Relaxed point defects in Pr3NiCl3 (I4132)

Each is one defect in a periodic cell, named by the atoms that it adds and removes. Nearby atoms may have rearranged, and its site needn't be the most stable one. Unless it was free, the lattice is the bulk crystal's, which may come from another functional.

One Ni vacancy (Cl24Ni7Pr24, net moment 3.6 μB), relaxed in r2SCAN+rVV10:
55
Lattice="0 0 -11.5641 0 11.5641 0 11.5641 0 0" pbc="T T T"
Cl 10.09 10.096 -10.261
Pr 4.185 1.404 -10.199
Pr 1.365 4.185 -10.161
Pr 7.352 4.314 -10.226
Cl 1.534 7.228 -10.207
Pr 10.27 1.526 -10.077
Ni 10.166 4.29 -10.119
Cl 7.17 7.285 -10.119
Cl 4.459 9.996 -10.119
Cl 7.228 1.357 -10.03
Cl 4.359 4.365 -9.976
Pr 10.141 7.103 -10.011
Pr 1.487 10.27 -10.038
Pr 1.404 1.365 -7.379
Pr 10.172 4.41 -7.382
Cl 4.352 7.196 -7.308
Pr 1.338 7.352 -7.25
Pr 10.273 10.045 -7.281
Ni 1.446 10.166 -7.275
Cl 7.228 10.18 -7.289
Cl 4.365 1.588 -7.205
Cl 7.196 4.256 -7.213
Cl 1.588 4.359 -7.199
Ni 10.134 7.228 -7.243
Pr 4.182 10.172 -7.154
Cl 9.996 1.446 -7.105
Pr 7.372 7.221 -7.116
Pr 10.007 7.234 -4.481
Pr 1.553 10.141 -4.461
Cl 7.285 1.446 -4.394
Cl 4.256 4.352 -4.369
Cl 1.357 1.534 -4.337
Cl 10.18 4.275 -4.337
Cl 1.446 7.17 -4.279
Ni 7.228 7.228 -4.337
Pr 4.448 7.372 -4.343
Pr 7.083 10.007 -4.33
Ni 4.321 10.134 -4.337
Cl 10.104 10.199 -4.305
Pr 4.314 1.338 -4.212
Pr 7.221 4.448 -4.192
Cl 1.446 4.459 -1.568
Pr 7.234 7.083 -1.557
Cl 10.096 1.303 -1.474
Cl 10.199 7.26 -1.46
Cl 1.303 10.09 -1.468
Pr 4.283 10.273 -1.519
Ni 4.29 1.446 -1.399
Pr 7.103 1.553 -1.423
Pr 4.41 4.182 -1.392
Ni 7.228 4.321 -1.43
Cl 4.275 7.228 -1.384
Cl 7.26 10.104 -1.365
Pr 1.526 1.487 -1.294
Pr 10.045 4.283 -1.291

One Cl vacancy (Cl23Ni8Pr24, net moment 0.9 μB), relaxed in r2SCAN+rVV10:
55
Lattice="0 0 -11.5641 0 11.5641 0 11.5641 0 0" pbc="T T T"
Pr 4.226 1.445 -10.222
Pr 7.375 4.347 -10.243
Cl 1.552 7.211 -10.187
Cl 10.042 10.114 -10.205
Ni 1.446 1.424 -10.097
Pr 10.229 1.549 -10.118
Pr 1.36 4.207 -10.109
Ni 10.145 4.332 -10.135
Cl 7.177 7.316 -10.128
Cl 4.423 10.04 -10.119
Cl 7.228 1.374 -10.047
Cl 4.375 4.399 -9.998
Pr 10.148 7.119 -10.005
Pr 1.451 10.224 -10.008
Pr 10.137 4.446 -7.36
Pr 1.44 1.335 -7.333
Cl 4.344 7.158 -7.307
Cl 7.228 10.199 -7.308
Cl 4.413 1.532 -7.223
Cl 7.166 4.257 -7.234
Ni 10.127 7.226 -7.239
Pr 1.339 7.335 -7.218
Pr 10.241 10.009 -7.235
Ni 1.446 10.116 -7.225
Cl 10.032 1.446 -7.149
Cl 1.539 4.335 -7.109
Pr 7.352 7.231 -7.123
Pr 4.214 10.126 -7.118
Pr 9.998 7.23 -4.472
Cl 7.278 1.455 -4.425
Cl 4.243 4.354 -4.379
Pr 1.552 10.109 -4.444
Cl 1.339 1.514 -4.32
Cl 10.171 4.26 -4.341
Ni 7.228 7.233 -4.342
Pr 4.457 7.363 -4.339
Pr 7.103 10.014 -4.34
Ni 4.328 10.13 -4.335
Cl 10.112 10.198 -4.267
Pr 4.307 1.332 -4.228
Pr 7.205 4.456 -4.233
Cl 1.446 7.133 -4.242
Pr 7.25 7.124 -1.565
Pr 4.318 10.251 -1.555
Cl 10.08 1.325 -1.508
Pr 7.08 1.57 -1.456
Ni 7.228 4.344 -1.453
Cl 10.212 7.27 -1.462
Ni 4.31 1.462 -1.441
Pr 4.438 4.227 -1.416
Cl 4.284 7.232 -1.369
Cl 1.352 10 -1.444
Cl 7.289 10.125 -1.366
Pr 1.531 1.436 -1.316
Pr 10.017 4.307 -1.336
